Relaxed point defects in Al3Pt2 (P-3m1)

Each is one defect in a periodic cell, named by the atoms that it adds and removes. Nearby atoms may have rearranged, and its site needn't be the most stable one. Unless it was free, the lattice is the bulk crystal's, which may come from another functional.

One interstitial H atom (Al24HPt16), relaxed in r2SCAN with the lattice free:
41
Lattice="4.2246 7.2964 0.0216 0 0.0308 10.3856 0 -14.6236 -10.4287" pbc="T T T"
H 0.002 -13.542 -8.622
Al 2.12 -8.534 -7.05
Al 0.002 -12.122 -7.003
Pt 0.002 -9.727 -6.081
Pt 2.117 -6.082 -6.083
Al 0.002 -14.6 -5.236
Al 2.113 -3.656 -5.193
Pt 0.002 -12.172 -4.36
Pt 2.11 -8.521 -4.356
Al 0.002 -9.743 -3.385
Al 2.114 -6.093 -3.383
Al 0.002 -12.177 -1.877
Al 2.102 -8.541 -1.861
Al 0.002 -4.874 -1.859
Al 2.127 -1.245 -1.84
Pt 0.002 -9.784 -0.867
Pt 2.114 -6.094 -0.884
Pt 0.002 -2.456 -0.879
Pt 2.115 1.203 -0.862
Al 0.002 -7.317 -0.065
Al 2.107 -3.659 -0.019
Al 2.122 3.637 0.002
Pt 0.002 -12.188 0.846
Pt 2.113 -8.512 0.83
Pt 0.002 -4.862 0.838
Pt 2.116 -1.216 0.852
Al 0.002 -9.697 1.806
Al 2.002 -6.112 1.817
Al 0.002 -2.41 1.815
Al 2.227 1.184 1.839
Al 0.002 -4.817 3.355
Al 2.109 -1.207 3.357
Pt 0.002 -2.406 4.321
Pt 2.112 1.245 4.324
Al 0.002 -7.267 5.17
Al 2.116 3.672 5.215
Pt 0.002 -4.843 6.036
Pt 2.119 -1.194 6.051
Al 0.002 -2.409 7.01
Al 2.115 1.234 7.024
Al 0.002 -0.009 10.233
